Relaxed surfaces of Pt2Te (Cmcm)

Miller indices refer to the conventional cell with roughly a = 4.0 Å, b = 16.1 Å, c = 4.0 Å. A slab's termination, or an adsorbate's site, needn't be the most stable one. Unless it was free, the lattice is the bulk crystal's, which may come from another functional.

A (010) slab (8 Pt and 4 Te atoms), relaxed in r2SCAN+D4:
12
Lattice="3.9562 0 0 0 3.9373 0 0 0 27.8652" pbc="T T F"
Te 0 0.984 7.14
Pt 1.978 0.984 8.808
Pt 0 2.953 8.911
Pt 0 0.984 10.885
Pt 1.978 2.953 11.046
Te 0 2.953 12.704
Te 1.978 0.984 15.161
Pt 0 0.984 16.819
Pt 1.978 2.953 16.981
Pt 1.978 0.984 18.954
Pt 0 2.953 19.057
Te 1.978 2.953 20.725
